Relaxed structures from a DFT study of Zn on Sn's site next to interstitial H in SnO2 (P42/mnm)

They can include metastable forms, forms that only their symmetry keeps from distorting, and reference structures, such as a clean host or a free molecule. Many lattices were held, and may come from another functional. Learned potentials proposed many of the starting structures, and made any amorphous part.

A supercell with the defect (1 H, 80 O, 39 Sn and 1 Zn atoms, charge -1), relaxed in r2SCAN:
121
Lattice="9.5191 -4.7596 -6.4013 -4.7596 -9.5191 6.4013 -9.5191 4.7596 -6.4013" pbc="T T T"
O 0.918 -0.917 -11.214
O 1.443 -3.298 -9.607
O -1.461 -1.452 -9.621
O -3.318 1.438 -9.58
O -3.819 -5.681 -7.984
O -0.921 -3.832 -8.006
O 3.813 -3.849 -8.003
Sn -2.371 -2.372 -8.019
Sn 2.379 -2.387 -8.004
O -3.839 -0.934 -8.002
O 0.923 -0.926 -8.013
O -5.69 0.921 -8
O -3.286 -8.077 -6.396
O -1.45 -6.215 -6.399
O 3.309 -6.203 -6.401
Sn 0 -4.76 -6.402
Sn -4.681 -4.713 -6.397
Sn 4.779 -4.737 -6.404
O -3.253 -3.294 -6.403
O 1.445 -3.304 -6.401
O 6.213 -3.321 -6.38
O -6.218 -1.45 -6.411
O -1.446 -1.452 -6.412
Sn -4.753 0.007 -6.401
O -8.072 1.458 -6.401
O -3.299 1.456 -6.4
O -5.67 -8.556 -4.817
O -0.906 -8.605 -4.77
O 3.848 -8.578 -4.808
Sn -7.202 -7.189 -4.811
Sn -2.363 -7.161 -4.8
Sn 7.11 -7.165 -4.8
Sn 2.388 -7.136 -4.804
O -3.841 -5.707 -4.812
O 0.923 -5.687 -4.801
O 5.665 -5.706 -4.791
O -5.645 -3.801 -4.804
O -0.919 -3.83 -4.801
O 3.819 -3.841 -4.793
Sn -7.13 -2.37 -4.802
Sn -2.364 -2.363 -4.794
Sn 2.369 -2.382 -4.794
O -3.863 -0.968 -4.819
O -8.599 -0.927 -4.804
O 0.92 -0.927 -4.785
O -5.731 0.895 -4.82
Sn -7.141 2.386 -4.803
O -3.352 1.414 -3.29
O -1.447 -10.983 -3.197
Sn 0.06 -9.565 -3.163
Sn 4.712 -9.572 -3.196
Sn -4.764 -9.512 -3.214
O -3.312 -8.058 -3.204
O 1.466 -8.057 -3.202
O 6.199 -8.09 -3.19
O -6.239 -6.222 -3.226
O -1.466 -6.202 -3.206
O 3.295 -6.214 -3.193
Sn -9.514 -4.758 -3.199
Sn -4.769 -4.772 -3.208
Sn -0.002 -4.761 -3.2
Sn 4.746 -4.77 -3.199
O -8.056 -3.303 -3.202
O -3.296 -3.324 -3.207
O 1.46 -3.319 -3.196
O -10.966 -1.459 -3.195
O -1.453 -1.461 -3.197
O -6.219 -1.447 -3.201
Sn -9.52 -0.002 -3.203
Sn -4.758 0.009 -3.213
Zn 2.289 -12.11 -1.693
O -5.68 -8.595 -1.608
O -0.937 -8.585 -1.612
O 3.848 -8.588 -1.578
Sn -7.139 -7.139 -1.593
Sn -2.381 -7.138 -1.606
Sn 2.377 -7.146 -1.595
O -8.594 -5.681 -1.596
O -3.847 -5.696 -1.608
O 0.916 -5.692 -1.597
O -10.438 -3.835 -1.595
O -5.688 -3.84 -1.608
O -0.929 -3.835 -1.602
Sn -11.901 -2.388 -1.598
Sn -7.13 -2.372 -1.599
Sn -2.389 -2.377 -1.602
Sn 2.384 -2.38 -1.599
O -8.594 -0.924 -1.601
O -3.854 -0.944 -1.606
O 0.942 -0.942 -1.606
O 0.977 -10.411 -1.538
H 2.516 -10.272 -0.394
O -1.485 -10.974 0.005
O 3.227 -10.812 0.024
Sn -4.749 -9.522 0
Sn -0.034 -9.524 -0.01
O -3.297 -8.065 -0.003
O 1.468 -8.081 0.015
O -10.966 -6.218 0.003
O -6.214 -6.218 -0.002
O -1.453 -6.212 -0.005
Sn -9.516 -4.757 0.015
Sn -4.768 -4.768 0
Sn -0.003 -4.753 -0.001
O -8.062 -3.296 -0.003
O -3.311 -3.321 -0.011
O -1.466 -1.477 0.013
Sn -0.021 0.001 -0.025
O 0.911 -10.443 1.601
O -5.671 -8.605 1.586
O -0.926 -8.59 1.601
Sn -7.127 -7.14 1.641
Sn -2.378 -7.132 1.599
O -8.588 -5.679 1.593
O -3.816 -5.674 1.591
O -0.935 -3.843 1.602
O -1.445 -10.98 3.2
Sn -4.775 -9.492 3.22
O -3.287 -8.062 3.196
O -6.219 -6.227 3.191
O -5.66 -8.608 4.808
